Relaxed structures: MgLa2

In MgLa2, every La atom was replaced by Y or In. Each began in the structure of MgLa2, and the atoms and the lattice relaxed within its symmetry.

MgLa2 (I4/mmm), relaxed in r2SCAN (our DFT code):
{"group": "I4/mmm", "cell": {"a": 4.028, "c": 12.291}, "sites": [["La", "4e", 0, 0, 0.3446], ["Mg", "2a", 0, 0, 0]]}

MgLa2 (I4/mmm), relaxed in optB86b-vdW (VASP):
{"group": "I4/mmm", "cell": {"a": 3.94, "c": 12.391}, "sites": [["La", "4e", 0, 0, 0.344], ["Mg", "2a", 0, 0, 0]]}

MgLa2 (I4/mmm), relaxed in r2SCAN+rVV10 (VASP):
{"group": "I4/mmm", "cell": {"a": 4.011, "c": 12.187}, "sites": [["La", "4e", 0, 0, 0.3442], ["Mg", "2a", 0, 0, 0]]}

MgLa2 (I4/mmm), relaxed in mBEEF (VASP):
{"group": "I4/mmm", "cell": {"a": 3.988, "c": 12.182}, "sites": [["La", "4e", 0, 0, 0.3442], ["Mg", "2a", 0, 0, 0]]}

MgLa2 (I4/mmm), relaxed in HSE06 (our DFT code):
{"group": "I4/mmm", "cell": {"a": 3.997, "c": 12.848}, "sites": [["La", "4e", 0, 0, 0.3493], ["Mg", "2a", 0, 0, 0]]}

MgY2 (I4/mmm), relaxed in r2SCAN (our DFT code):
{"group": "I4/mmm", "cell": {"a": 3.757, "c": 12.633}, "sites": [["Mg", "2a", 0, 0, 0], ["Y", "4e", 0, 0, 0.3475]]}

MgY2 (I4/mmm), relaxed in PBEsol (our DFT code):
{"group": "I4/mmm", "cell": {"a": 3.678, "c": 12.458}, "sites": [["Mg", "2a", 0, 0, 0], ["Y", "4e", 0, 0, 0.3439]]}

MgY2 (I4/mmm), relaxed in optB86b-vdW (VASP):
{"group": "I4/mmm", "cell": {"a": 3.692, "c": 12.481}, "sites": [["Mg", "2a", 0, 0, 0], ["Y", "4e", 0, 0, 0.344]]}

MgY2 (I4/mmm), relaxed in r2SCAN+rVV10 (VASP):
{"group": "I4/mmm", "cell": {"a": 3.743, "c": 12.592}, "sites": [["Mg", "2a", 0, 0, 0], ["Y", "4e", 0, 0, 0.3478]]}

MgY2 (I4/mmm), relaxed in mBEEF (VASP):
{"group": "I4/mmm", "cell": {"a": 3.753, "c": 12.734}, "sites": [["Mg", "2a", 0, 0, 0], ["Y", "4e", 0, 0, 0.3516]]}

MgY2 (I4/mmm), relaxed in HSE06 (our DFT code):
{"group": "I4/mmm", "cell": {"a": 3.756, "c": 12.682}, "sites": [["Mg", "2a", 0, 0, 0], ["Y", "4e", 0, 0, 0.3509]]}

MgIn2 (I4/mmm), relaxed in r2SCAN (our DFT code):
{"group": "I4/mmm", "cell": {"a": 3.29, "c": 13.226}, "sites": [["In", "4e", 0, 0, 0.3393], ["Mg", "2a", 0, 0, 0]]}

MgIn2 (I4/mmm), relaxed in PBEsol (our DFT code):
{"group": "I4/mmm", "cell": {"a": 3.277, "c": 13.137}, "sites": [["In", "4e", 0, 0, 0.3386], ["Mg", "2a", 0, 0, 0]]}

MgIn2 (I4/mmm), relaxed in optB86b-vdW (VASP):
{"group": "I4/mmm", "cell": {"a": 3.309, "c": 13.207}, "sites": [["In", "4e", 0, 0, 0.3397], ["Mg", "2a", 0, 0, 0]]}

MgIn2 (I4/mmm), relaxed in r2SCAN+rVV10 (VASP):
{"group": "I4/mmm", "cell": {"a": 3.272, "c": 13.167}, "sites": [["In", "4e", 0, 0, 0.3393], ["Mg", "2a", 0, 0, 0]]}

MgIn2 (I4/mmm), relaxed in mBEEF (VASP):
{"group": "I4/mmm", "cell": {"a": 3.281, "c": 13.174}, "sites": [["In", "4e", 0, 0, 0.3385], ["Mg", "2a", 0, 0, 0]]}

MgIn2 (I4/mmm), relaxed in HSE06 (our DFT code):
{"group": "I4/mmm", "cell": {"a": 3.308, "c": 13.356}, "sites": [["In", "4e", 0, 0, 0.3383], ["Mg", "2a", 0, 0, 0]]}

MgY2 (I4/mmm), held on the lattice of MgLa2, relaxed in r2SCAN (our DFT code):
{"group": "I4/mmm", "cell": {"a": 4.028, "c": 12.291}, "sites": [["Mg", "2a", 0, 0, 0], ["Y", "4e", 0, 0, 0.3467]]}

MgY2 (I4/mmm), held on the lattice of MgLa2, relaxed in PBEsol (our DFT code):
{"group": "I4/mmm", "cell": {"a": 3.913, "c": 12.278}, "sites": [["Mg", "2a", 0, 0, 0], ["Y", "4e", 0, 0, 0.3449]]}

MgY2 (I4/mmm), held on the lattice of MgLa2, relaxed in optB86b-vdW (VASP):
{"group": "I4/mmm", "cell": {"a": 3.939, "c": 12.399}, "sites": [["Mg", "2a", 0, 0, 0], ["Y", "4e", 0, 0, 0.3447]]}

MgY2 (I4/mmm), held on the lattice of MgLa2, relaxed in r2SCAN+rVV10 (VASP):
{"group": "I4/mmm", "cell": {"a": 4.011, "c": 12.188}, "sites": [["Mg", "2a", 0, 0, 0], ["Y", "4e", 0, 0, 0.3469]]}

MgY2 (I4/mmm), held on the lattice of MgLa2, relaxed in mBEEF (VASP):
{"group": "I4/mmm", "cell": {"a": 3.988, "c": 12.182}, "sites": [["Mg", "2a", 0, 0, 0], ["Y", "4e", 0, 0, 0.3509]]}

MgY2 (I4/mmm), held on the lattice of MgLa2, relaxed in HSE06 (our DFT code):
{"group": "I4/mmm", "cell": {"a": 3.997, "c": 12.848}, "sites": [["Mg", "2a", 0, 0, 0], ["Y", "4e", 0, 0, 0.3507]]}
